Relaxed structures: amorphous SiO2/HfO2 with an oxide layer of 50% Ge and 50% Po

Each slab has the added oxide between SiO2 below and HfO2 above. Learned potentials melted, quenched and relaxed it. DFT then relaxed only its middle, for up to 12 steps.

A slab (Ge4Hf24O112Po4Si24), relaxed in r2SCAN:
168
Lattice="10.5 0 0 0 10.5 0 0 0 30" pbc="T T F"
O 6.931 1.698 5.469
O 6.355 4.455 5.699
O 7.755 9.486 5.693
O 8.863 3.273 5.818
O 6.727 7.056 5.968
Si 7.271 3.165 6.113
O 9.401 7.14 6.056
Si 6.895 0.259 6.271
O 0.881 2.665 6.306
O 5.298 10.439 6.273
O 4.234 6.1 6.383
Si 8.002 7.991 6.355
Si 5.842 5.8 6.514
O 1.516 6.285 6.522
O 3.029 1.208 6.891
O 3.01 3.944 6.913
Si 10.006 3.238 6.955
Si 2.876 5.554 7.107
Si 10.464 6.344 7.062
Si 2.219 2.569 7.225
O 10.113 4.796 7.401
Si 4.367 0.51 7.476
O 7.133 3.147 7.726
O 7.339 0.576 7.829
O 8.03 8.326 7.94
O 6.109 5.636 8.101
O 9.803 2.257 8.274
O 5.075 1.674 8.379
O 4.183 9.731 8.439
O 10.271 7.116 8.486
Si 6.678 1.872 8.596
O 2.779 5.827 8.707
O 1.797 2.549 8.805
Si 8.895 7.682 9.144
Si 0.341 2.328 9.513
Si 6.428 6.348 9.516
O 5.662 7.785 9.495
O 8.025 6.463 9.676
Si 4.435 8.807 9.747
O 7.048 2.087 10.118
Si 2.744 6.297 10.244
O 3.196 7.878 10.239
O 0.418 0.967 10.399
O 9.318 8.571 10.427
O 10.256 3.486 10.484
O 6.158 5.5 10.832
O 4.78 9.877 10.947
O 3.69 5.265 11.037
O 1.344 6.157 11.043
Si 6.724 2.504 11.647
O 7.084 9.009 11.633
Si 5.04 4.998 11.887
Si 8.674 8.979 11.855
Si 0.033 0.779 11.963
O 5.403 3.381 11.952
Si 9.678 3.497 12.021
O 9.136 0.001 12.133
O 8.063 3.27 12.149
Si 5.941 10.011 12.071
O 6.364 1.064 12.336
O 10.136 4.91 12.623
Si 1.013 5.774 12.599
O 10.417 2.212 12.686
O 1.149 10.406 12.733
O 8.891 8.071 13.165
O 5.065 5.699 13.309
O 2.223 5.105 13.441
O 0.736 7.183 13.359
O 5.329 9.613 13.537
Po 3.943 0.509 13.973
Si 10.008 7.706 14.297
Si 1.284 10.09 14.332
O 2.787 9.392 14.362
Po 3.305 6.498 14.636
O 9.146 3.504 14.871
O 0.143 9.125 14.908
O 1.626 0.999 15.052
Po 7.358 4.665 15.355
O 5.889 3.268 15.466
O 9.537 6.81 15.525
O 4.279 0.871 15.89
O 4.2 5.275 15.892
O 1.721 6.422 15.993
O 9.525 0.908 16.102
O 6.89 1.038 16.163
Ge 9.505 2.659 16.343
O 4.24 7.818 16.609
Ge 5.562 2.044 16.712
O 7.647 8.852 16.713
Ge 8.146 10.495 16.742
O 6.661 5.955 16.779
Hf 2.305 1.545 16.933
O 0.617 2.932 17.07
O 8.155 3.642 17.151
Ge 4.985 6.303 17.193
O 3.888 2.771 17.276
Po 0.469 7.251 17.344
O 2.56 10.254 17.655
Hf 3.905 8.939 18.346
O 5.939 2.224 18.504
O 5.649 10.056 18.512
O 8.556 10.373 18.457
O 4.33 5.393 18.6
O 0.402 5.604 18.581
O 5.624 7.494 18.713
O 2.283 7.641 18.691
O 9.299 2.188 18.844
O 9.106 7.6 18.756
Hf 7.381 8.642 18.808
O 2.095 2.003 18.917
Hf 0.465 3.413 19.207
Hf 3.995 3.412 19.258
Hf 7.613 3.448 19.278
O 7.445 5.412 19.264
O 2.271 4.33 19.944
O 5.631 4.057 20.246
O 9.413 4.252 20.193
Hf 9.135 6.242 20.245
Hf 2.154 6.322 20.225
O 3.774 9.937 20.217
O 0.404 10.09 20.151
Hf 5.707 0.595 20.259
Hf 9.197 0.648 20.253
Hf 5.723 6.062 20.278
Hf 2.072 0.559 20.391
O 7.369 9.93 20.504
O 4.01 1.966 20.74
O 7.406 1.995 20.757
O 0.449 2.07 20.838
O 3.929 7.019 20.833
O 7.385 7.281 20.812
O 0.432 7.073 20.863
O 2.167 0.768 22.464
O 5.67 0.769 22.463
O 9.165 0.763 22.461
O 2.161 6.017 22.462
O 5.668 6.019 22.459
O 9.17 6.012 22.46
O 2.168 3.294 22.652
O 5.667 3.295 22.65
O 9.167 3.288 22.656
O 2.167 8.543 22.653
O 5.667 8.545 22.651
O 9.168 8.54 22.653
Hf 0.417 2.175 22.945
Hf 3.917 2.178 22.945
Hf 7.416 2.175 22.946
Hf 0.416 7.423 22.946
Hf 3.915 7.429 22.942
Hf 7.416 7.427 22.941
Hf 2.167 4.761 24.044
Hf 5.667 4.762 24.041
Hf 9.167 4.76 24.044
Hf 2.167 10.01 24.046
Hf 5.668 10.012 24.044
Hf 9.167 10.009 24.044
O 0.415 0.8 24.416
O 3.917 0.803 24.416
O 7.417 0.802 24.42
O 0.414 6.051 24.421
O 3.915 6.053 24.412
O 7.416 6.054 24.412
O 0.418 3.61 24.471
O 3.917 3.612 24.47
O 7.414 3.613 24.471
O 0.417 8.86 24.472
O 3.918 8.861 24.472
O 7.416 8.861 24.467

A slab (Ge4Hf24O112Po4Si24), relaxed in r2SCAN:
168
Lattice="10.5 0 0 0 10.5 0 0 0 30" pbc="T T F"
O 0.493 5.216 5.392
O 2.573 7.153 5.58
O 10.473 7.84 5.835
O 10.097 2.412 5.995
Si 1.056 6.641 6.017
O 5.292 7.533 6.099
O 3.752 9.564 6.132
O 7.954 8.522 6.245
Si 0.107 3.94 6.384
Si 3.743 7.962 6.432
O 7.368 5.939 6.46
O 5.491 1.182 6.598
Si 6.806 7.455 6.715
O 10.063 10.273 6.722
Si 9.496 8.738 6.787
O 2.925 1.389 6.871
Si 4.159 0.345 7.024
O 8.011 1.134 7.132
Si 9.605 1.288 7.104
O 1.523 3.655 7.088
O 6.892 3.44 7.252
O 9.396 4.462 7.322
Si 6.64 1.864 7.529
Si 7.82 4.749 7.485
O 1.114 6.364 7.609
Si 2.595 2.684 7.761
O 3.295 7.754 7.996
O 3.906 3.559 8.081
O 6.683 7.696 8.327
O 9.544 8.254 8.348
O 5.128 5.672 8.549
O 10.08 1.79 8.598
O 4.412 10.347 8.56
Si 2.109 6.927 8.741
O 7.615 5.301 9.003
O 6.284 1.548 9.095
O 2.072 2.208 9.198
Si 4.027 4.717 9.201
Si 6.416 6.373 9.211
O 2.735 5.646 9.521
Si 5.396 0.399 9.76
Si 0.587 2.108 9.8
Si 9.97 7.806 9.845
O 1.165 7.857 9.765
O 0.269 3.621 10.293
O 9.729 6.25 10.307
O 6.499 9.859 10.339
O 4.537 3.91 10.505
O 9.039 8.871 10.725
O 0.58 0.84 10.772
O 6.287 6.702 10.778
O 4.504 1.18 10.92
O 8.517 1.025 11.1
Si 10.037 4.831 11.092
Si 7.918 9.998 11.197
Si 4.926 2.687 11.503
O 8.688 4.08 11.601
O 6.479 2.627 11.812
Ge 8.161 2.474 12.049
Po 1.77 10.26 12.039
O 0.52 5.264 12.28
Si 6.354 6.669 12.399
O 7.409 9.863 12.723
O 3.124 5.373 12.822
O 0.354 9.016 12.849
O 4.244 3.049 12.919
O 7.901 6.723 12.92
O 5.568 8.004 12.923
O 1.496 1.464 13.025
O 5.7 5.307 12.958
Si 1.636 5.251 13.437
Si 4.359 4.584 13.523
O 8.659 2.139 13.695
Si 6.262 9.268 13.708
O 2.63 9.38 13.896
O 1.618 3.818 14.238
O 5.144 10.4 14.169
O 1.475 6.585 14.332
Ge 0.808 8.204 14.388
Si 1.666 2.205 14.464
O 9.339 4.867 14.566
Ge 8.469 6.401 14.557
O 6.984 8.778 15.029
Ge 3.561 10.364 14.992
O 3.015 1.551 15.13
O 4.309 4.556 15.123
O 9.644 7.642 15.051
O 0.415 1.874 15.426
Po 9.131 3.023 15.447
O 7.089 6.222 15.609
O 1.104 8.938 15.925
O 7.125 2.626 16.101
O 3.796 10.001 16.685
Po 5.584 5.036 16.8
Hf 6.662 8.04 16.837
O 4.987 6.941 16.942
Po 5.796 1.373 17.04
Hf 10.259 8.328 17.299
O 6.699 10.118 17.267
O 8.447 7.33 17.451
O 9.302 9.916 17.698
O 4.414 4.333 18.394
Hf 2.837 10.301 18.466
O 1.545 4.536 18.64
O 1.276 9.062 18.611
O 6.716 5.46 18.721
O 4.218 1.493 18.753
O 6.817 1.598 18.797
O 1.671 1.479 18.863
O 10.423 6.945 18.977
O 6.657 8.352 18.974
Hf 2.868 3.194 19.159
Hf 7.949 10.194 19.151
Hf 8.252 6.672 19.419
O 3.959 9.533 19.823
O 9.182 1.017 20.004
O 9.146 5.027 20.097
Hf 0.555 5.193 20.211
O 8.982 8.628 20.184
Hf 5.481 5.018 20.354
O 4.347 6.628 20.374
Hf 0.467 8.452 20.421
Hf 0.436 1.456 20.511
Hf 5.592 1.749 20.494
Hf 5.34 8.298 20.518
O 4.153 3.305 20.705
O 1.375 3.28 20.879
O 6.553 10.352 20.876
O 6.7 3.29 20.955
O 6.868 6.705 21.005
O 1.461 6.823 21.013
O 1.365 10.26 20.97
O 0.3 1.527 22.609
O 5.549 1.53 22.613
O 0.301 5.029 22.605
O 5.549 5.034 22.616
O 0.298 8.528 22.606
O 5.549 8.53 22.616
O 2.829 1.527 22.813
O 8.079 1.526 22.8
O 2.83 5.026 22.81
O 8.08 5.027 22.801
O 2.83 8.528 22.811
O 8.076 8.524 22.808
Hf 1.717 3.276 23.095
Hf 6.964 3.276 23.091
Hf 1.717 6.777 23.091
Hf 6.962 6.774 23.099
Hf 1.716 10.276 23.094
Hf 6.964 10.277 23.093
Hf 4.303 1.527 24.201
Hf 9.55 1.524 24.192
Hf 4.302 5.026 24.202
Hf 9.552 5.024 24.19
Hf 4.302 8.527 24.203
Hf 9.553 8.523 24.192
O 0.348 3.279 24.565
O 3.157 3.277 24.627
O 5.599 3.28 24.567
O 8.406 3.274 24.614
O 0.348 6.774 24.562
O 3.156 6.777 24.622
O 5.599 6.777 24.577
O 8.407 6.772 24.62
O 0.349 10.273 24.566
O 3.158 10.277 24.626
O 5.601 10.279 24.572
O 8.408 10.277 24.615

A slab (Ge4Hf24O112Po4Si24), relaxed in r2SCAN:
168
Lattice="10.5 0 0 0 10.5 0 0 0 29" pbc="T T F"
O 1.396 0.926 5.084
O 4.021 1.155 5.126
O 2.792 8.955 5.131
O 6.609 2.054 5.279
O 0.823 3.657 5.389
Si 2.76 0.124 5.544
O 9.337 1.757 5.531
O 4.261 6.503 5.581
O 4.731 3.863 5.654
Si 0.438 2.083 5.774
Si 5.057 2.26 5.812
O 1.676 6.366 5.978
Si 2.963 7.455 5.962
O 9.622 5.495 6.191
Si 7.914 2.068 6.284
Si 0.707 5.04 6.328
Si 5.08 5.308 6.379
O 6.716 5.609 6.392
O 8.079 3.522 6.989
Si 8.201 5.135 6.961
O 2.84 0.066 7.163
O 0.707 1.94 7.356
O 5.08 1.998 7.425
O 3.342 8.028 7.439
O 7.493 1.018 7.475
O 5.368 9.921 7.738
O 1.086 4.467 7.84
O 4.499 5.243 7.908
Si 3.788 9.513 7.932
Si 6.01 0.874 8.154
O 8.447 5.785 8.418
Si 0.792 3.009 8.559
O 6.106 6.885 9.248
O 2.27 3.066 9.311
Si 5.046 5.644 9.363
Si 7.696 6.652 9.547
O 8.427 8.087 9.479
O 3.429 9.484 9.534
O 10.291 2.385 9.642
O 5.986 1.143 9.763
O 5.92 4.362 9.806
O 10.4 9.943 10.055
O 8.416 0.824 10.19
Si 9.987 0.998 10.466
O 3.978 5.964 10.547
Si 9.434 8.72 10.574
O 2.356 1.022 10.766
Si 2.588 2.621 10.807
Si 7.131 1.421 10.898
O 7.799 5.738 10.921
Si 3.075 10.113 10.97
O 10.3 7.459 11.088
Si 6.823 4.44 11.153
O 7.465 2.967 11.256
O 4.101 2.893 11.372
O 8.452 9.098 11.782
O 1.541 3.251 11.859
O 4.404 10.266 11.892
O 10.343 1.223 12.011
O 1.919 6.464 11.981
O 2.033 9.321 11.952
Si 3.497 6.244 12.067
O 6.964 0.687 12.35
Si 0.439 6.863 12.43
O 5.911 4.684 12.457
O 4.278 7.44 12.839
O 10.116 5.587 13.005
Si 7.786 9.892 12.999
Ge 0.966 2.093 13.105
O 3.472 5.034 13.221
Po 4.532 3.343 13.293
Si 1.528 9.335 13.503
Hf 4.728 9.304 13.523
O 0.558 8.033 13.591
O 6.638 8.99 13.698
O 2.654 2.088 13.914
O 10.276 3.059 14.014
O 8.984 10.161 14.003
O 1.004 0.291 14.083
Si 9.576 4.511 14.104
O 7.948 4.472 14.277
O 2.85 9.185 14.489
O 4.75 0.292 15.115
O 5.292 5.057 15.301
Po 3.741 6.435 15.505
O 7.603 1.149 15.59
O 9.907 5.193 15.566
Hf 2.519 0.78 15.739
O 2.414 4.862 15.671
Po 7.144 5.79 15.788
Po 9.407 0.265 15.916
Ge 5.998 0.928 16.202
O 5.754 7.511 16.192
O 1.424 2.282 16.41
Ge 0.901 5.415 16.387
O 8.806 8.797 16.37
O 1.17 7.121 16.542
O 5.561 2.561 16.558
O 1.342 9.982 16.8
O 3.415 1.225 17.482
O 3.639 6.977 17.534
O 6.259 10.291 17.561
O 6.817 5.036 17.718
O 0.755 4.486 17.864
Hf 1.89 8.395 17.945
Ge 9.031 8.128 17.958
Hf 5.391 8.373 18.017
O 9.11 0.608 18.122
Hf 2.284 2.914 18.105
O 3.767 4.412 18.055
O 3.676 9.347 18.123
O 9.287 6.425 18.296
Hf 5.562 3.286 18.431
O 7.423 8.027 18.741
O 10.476 8.751 18.701
O 7.027 2.2 19.174
Hf 7.242 0.336 19.411
O 1.466 1.645 19.369
O 1.801 6.859 19.4
Hf 0.093 0.184 19.509
Hf 3.563 0.423 19.481
O 4.187 2.301 19.474
Hf 3.606 5.793 19.483
O 5.292 7.037 19.516
Hf 0.24 5.508 19.573
Hf 7.221 5.956 19.562
O 5.591 4.655 20.018
O 1.906 9.691 19.96
O 5.405 9.954 19.962
O 1.953 4.407 20.055
O 8.857 4.767 20.089
O 8.832 9.891 20.203
O 0.143 0.498 21.689
O 3.652 0.498 21.691
O 7.142 0.499 21.692
O 0.147 5.75 21.689
O 3.651 5.747 21.69
O 7.144 5.749 21.69
O 0.147 3.219 21.878
O 3.649 3.217 21.88
O 7.151 3.219 21.882
O 0.143 8.47 21.892
O 3.646 8.469 21.889
O 7.141 8.468 21.891
Hf 1.898 4.333 22.167
Hf 5.399 4.335 22.167
Hf 8.898 4.333 22.168
Hf 1.894 9.581 22.173
Hf 5.394 9.585 22.178
Hf 8.891 9.582 22.175
Hf 0.145 1.746 23.272
Hf 3.647 1.746 23.274
Hf 7.147 1.747 23.276
Hf 0.143 6.992 23.278
Hf 3.645 6.993 23.278
Hf 7.141 6.993 23.279
O 1.895 0.447 23.645
O 8.892 0.447 23.648
O 1.894 5.693 23.645
O 5.396 5.696 23.649
O 8.895 5.695 23.647
O 5.395 0.451 23.655
O 1.896 2.889 23.692
O 5.397 2.893 23.693
O 8.899 2.891 23.698
O 1.894 8.136 23.701
O 5.392 8.14 23.707
O 8.891 8.137 23.703

A slab (Ge4Hf24O112Po4Si24), relaxed in r2SCAN:
168
Lattice="10.5 0 0 0 10.5 0 0 0 29" pbc="T T F"
O 1.267 0.123 5.052
O 6.557 0.323 5.247
O 2.345 2.781 5.224
O 0.49 7.967 5.157
O 9.202 10.196 5.293
O 3.813 0.568 5.364
O 9.549 5.747 5.545
Si 0.176 9.542 5.624
Si 2.338 1.19 5.682
O 1.743 5.409 5.71
O 5.148 8.707 5.653
O 7.135 4.186 5.87
O 4.388 4.452 5.937
Si 0.481 6.482 5.943
Si 5.132 10.328 5.91
O 7.004 6.656 5.966
Si 2.765 4.144 6.079
Si 8.097 5.47 6.246
Si 7.849 10.387 6.178
Si 6.256 7.944 6.585
Si 5.749 4.013 6.761
O 7.51 8.94 6.848
O 0.181 9.492 7.239
O 1.971 1.234 7.265
O 5.652 2.505 7.315
O 7.8 0.941 7.439
O 5.297 0.058 7.535
O 0.517 6.892 7.517
O 2.685 3.723 7.65
O 8.501 5.274 7.821
O 5.387 7.601 7.915
Si 6.307 1.23 8.086
O 5.978 4.854 8.151
Si 0.326 8.301 8.307
Si 2.272 2.344 8.395
Si 7.344 5.068 8.95
O 9.413 8.021 9.111
Si 4.713 7.945 9.325
O 3.721 9.225 9.341
O 3.442 1.977 9.52
O 1.265 8.786 9.485
O 1.114 2.324 9.562
O 6.761 1.051 9.651
O 7.514 3.744 9.846
O 3.964 6.568 9.8
O 7.207 6.266 9.995
Si 2.491 9.298 10.402
O 1.589 5.849 10.515
O 5.724 8.285 10.539
O 9.113 10.068 10.593
Si 2.257 1.854 10.705
O 9.691 4.756 10.693
Si 9.265 8.431 10.666
Si 7.968 0.746 10.76
O 2.141 0.239 11.033
O 8.918 2.046 11.037
Si 8.586 3.622 11.061
Si 2.955 6.531 11.068
Si 6.719 7.213 11.207
Si 0.228 5.794 11.379
O 10.263 7.373 11.492
O 2.714 8.103 11.499
O 7.979 8.115 11.602
O 2.343 2.797 11.983
O 7.112 0.366 12.068
O 3.467 5.656 12.336
O 7.921 4.02 12.496
O 6.272 6.455 12.543
Po 5.934 4.351 12.799
O 0.537 5.064 12.809
O 4.199 0.124 12.948
Ge 5.887 0.603 13.264
O 5.582 2.299 13.519
Po 2.249 4.351 13.593
O 2.156 9.281 14.132
Ge 3.15 0.244 14.363
Po 8.411 8.296 14.396
O 6.452 9.927 14.429
O 2.26 1.77 14.63
O 1.839 6.247 14.729
O 5.907 4.63 14.756
O 9.555 6.727 14.842
Ge 2.434 7.822 15.054
O 9.738 9.549 15.334
O 0.957 3.866 15.37
O 9.921 1.719 15.532
O 7.294 2.006 15.639
O 4.187 0.162 15.764
O 7.129 7.844 15.797
Ge 1.066 2.119 15.961
Po 5.275 2.936 15.976
O 3.876 7.829 16.035
O 8.813 4.132 16.149
Hf 10.38 5.501 16.109
Hf 5.534 9.084 16.069
Si 8.68 2.475 16.254
O 3.709 4.314 16.41
O 1.274 8.186 16.435
Si 0.311 9.559 16.516
O 1.408 0.282 16.597
O 1.328 2.566 17.725
O 1.363 5.792 17.706
O 6.103 9.783 17.731
O 6.282 3.181 17.761
O 9.391 5.93 17.802
O 8.934 2.41 17.892
O 3.873 2.294 17.994
O 6.642 5.873 17.997
O 10.218 9.413 17.973
Hf 7.959 4.458 18.231
Hf 2.449 7.607 18.166
Hf 2.843 4.254 18.254
Hf 2.704 0.747 18.454
O 3.446 9.31 18.491
O 3.76 6.289 18.59
Hf 10.275 2.328 19.543
Hf 5.385 2.456 19.544
Hf 5.508 5.91 19.541
Hf 10.486 5.947 19.555
Hf 5.395 9.694 19.567
O 4.233 4.149 19.7
O 9.375 4.218 19.739
O 1.375 7.7 19.837
O 4.091 0.796 19.908
O 1.356 0.856 19.882
O 1.45 4.295 19.927
Hf 9.829 9.355 19.881
O 6.586 0.769 20.027
O 9.251 0.751 20.035
O 6.757 4.194 20.025
O 9.207 7.526 20.015
O 6.11 7.813 20
O 0.278 2.492 21.669
O 5.524 2.498 21.675
O 0.27 5.996 21.673
O 5.522 5.992 21.66
O 0.271 9.487 21.675
O 5.525 9.488 21.668
O 2.802 2.49 21.868
O 8.051 2.495 21.863
O 2.796 5.992 21.861
O 8.049 5.995 21.872
O 2.799 9.49 21.863
O 8.05 9.496 21.876
Hf 1.687 0.741 22.154
Hf 6.938 0.745 22.159
Hf 1.686 4.241 22.152
Hf 6.935 4.245 22.153
Hf 1.681 7.742 22.157
Hf 6.937 7.744 22.153
Hf 4.272 5.991 23.245
Hf 4.271 2.492 23.258
Hf 9.522 2.494 23.252
Hf 9.52 5.993 23.26
Hf 4.271 9.489 23.25
Hf 9.522 9.493 23.262
O 0.315 0.743 23.625
O 5.564 0.741 23.626
O 0.315 4.245 23.625
O 5.565 4.248 23.625
O 0.314 7.744 23.635
O 5.563 7.738 23.621
O 3.124 0.74 23.681
O 8.375 0.75 23.687
O 3.124 4.243 23.678
O 8.373 4.242 23.682
O 3.123 7.741 23.677
O 8.372 7.744 23.687

A slab (Ge4Hf24O112Po4Si24), relaxed in r2SCAN:
168
Lattice="10.5 0 0 0 10.5 0 0 0 30" pbc="T T F"
O 7.506 3.908 5.418
O 5.923 6.235 5.608
O 10.264 2.8 5.695
Si 8.931 3.667 6.204
Si 6.281 4.722 6.179
O 3.517 6.931 6.237
O 5.306 8.948 6.25
O 1.143 0.468 6.325
O 2.437 2.69 6.332
O 4.933 3.802 6.251
O 4.754 1.205 6.543
O 9.44 5.187 6.514
Si 5.055 7.336 6.473
Si 0.943 2.064 6.611
O 1.452 8.335 6.731
Si 3.985 2.627 6.88
O 1.377 5.684 7.056
Si 2.263 7.018 7.24
Si 4.836 10.209 7.208
Si 1.723 9.815 7.31
O 8.547 2.899 7.587
O 3.308 9.922 7.635
O 6.855 5.044 7.668
Si 10.419 5.594 7.735
O 5.298 7.05 8.06
O 0.447 2.175 8.18
O 3.798 2.827 8.484
O 10.167 6.987 8.512
O 5.816 10.239 8.514
Si 6.586 6.3 8.653
O 7.691 7.498 8.718
O 1.031 9.946 8.732
Si 9.658 3 8.765
O 2.628 7.058 8.82
O 10.247 4.505 8.917
Si 9.042 7.449 9.572
O 5.865 1.947 9.767
Si 4.547 2.85 9.917
Si 6.039 0.353 9.976
O 9.162 2.306 10.108
O 6.987 5.703 10.121
O 4.924 4.382 10.233
Si 1.067 10.167 10.331
Si 2.466 7.399 10.398
O 7.576 0.155 10.47
O 1.803 1.025 10.773
O 1.849 8.839 10.827
O 10.089 10.432 10.949
Si 8.87 0.974 10.991
O 1.496 6.257 11.018
O 9.273 7.839 11.01
O 5.031 10.183 11.034
O 3.935 7.252 11.086
Si 6.193 4.774 11.174
O 3.838 2.355 11.282
O 1.655 3.673 11.38
Si 2.29 2.211 11.745
O 6.955 3.482 11.739
Si 1.768 5.117 12.113
O 5.741 5.704 12.395
O 8.569 1.54 12.502
Si 4.377 6.577 12.509
O 3.233 5.434 12.81
Si 7.273 2.46 12.982
Po 5.66 9.76 13.041
O 6.049 1.449 13.34
O 2.108 1.961 13.327
O 0.735 5.138 13.34
O 4.736 7.743 13.556
O 7.654 3.4 14.215
O 4.079 10.191 14.219
O 9.836 8.369 14.626
O 7.084 8.975 14.559
Po 3.905 2.88 14.784
O 2.204 8.143 14.755
Si 0.875 4.675 14.888
Po 0.2 1.47 15.008
O 10.29 3.468 15.112
O 2.371 4.112 15.279
Si 3.211 9.3 15.329
Ge 8.589 9.289 15.44
O 5.24 4.253 15.466
O 8.963 0.488 15.604
Ge 0.688 7.721 15.579
Ge 7.023 4.133 15.683
O 2.206 0.038 15.775
O 7.455 5.836 15.82
O 0.576 5.983 15.794
Po 6.168 7.399 16.136
O 3.816 2.045 16.637
O 4.129 8.782 16.569
O 0.854 1.826 16.888
O 7.804 8.518 16.867
O 7.58 3.186 16.962
O 0.53 8.627 17.012
Ge 2.437 1.04 17.273
O 5.891 7.329 18.218
O 2.644 10.21 18.475
O 2.411 2.128 18.759
O 5.805 2.093 18.821
O 9.407 2.119 18.83
O 2.385 4.6 18.829
O 5.798 4.591 18.752
O 9.437 4.581 18.789
O 9.325 7.328 18.809
O 2.364 7.567 18.81
Hf 4.146 8.604 18.866
O 5.912 9.78 18.854
O 9.328 9.847 18.856
Hf 7.636 3.227 18.977
Hf 0.482 8.454 19.027
Hf 0.567 3.325 19.148
Hf 7.681 8.608 19.087
Hf 4.184 3.316 19.166
Hf 2.405 6.024 20.242
Hf 5.877 0.696 20.304
Hf 9.378 0.726 20.309
Hf 5.893 5.869 20.279
Hf 9.339 5.906 20.275
O 4.274 7.085 20.276
Hf 2.402 0.698 20.384
O 7.496 7.083 20.43
O 7.613 1.786 20.512
O 0.612 6.999 20.507
O 0.679 1.841 20.566
O 4.096 1.856 20.623
O 7.616 4.524 20.7
O 0.755 9.782 20.654
O 4.022 9.753 20.663
O 0.606 4.516 20.764
O 4.15 4.558 20.77
O 7.636 9.787 20.783
O 2.38 0.419 22.424
O 5.881 0.423 22.424
O 9.381 0.418 22.426
O 2.379 5.666 22.409
O 5.877 5.67 22.408
O 9.383 5.667 22.412
O 2.38 3.137 22.609
O 5.882 3.141 22.611
O 9.384 3.137 22.607
O 2.379 8.392 22.616
O 5.881 8.395 22.619
O 9.379 8.391 22.616
Hf 0.632 4.253 22.89
Hf 4.13 4.253 22.89
Hf 7.634 4.253 22.888
Hf 0.63 9.505 22.907
Hf 4.13 9.505 22.907
Hf 7.631 9.507 22.909
Hf 2.381 1.669 24.007
Hf 5.882 1.671 24.006
Hf 9.383 1.671 24.006
Hf 2.379 6.912 23.998
Hf 5.88 6.913 23.998
Hf 9.38 6.915 23.999
O 0.634 0.372 24.383
O 4.131 0.371 24.382
O 7.631 0.373 24.384
O 0.63 2.815 24.425
O 4.13 2.814 24.423
O 7.634 2.816 24.421
O 0.633 5.617 24.367
O 4.129 5.616 24.366
O 7.628 5.618 24.361
O 0.628 8.059 24.429
O 4.128 8.057 24.427
O 7.631 8.059 24.431
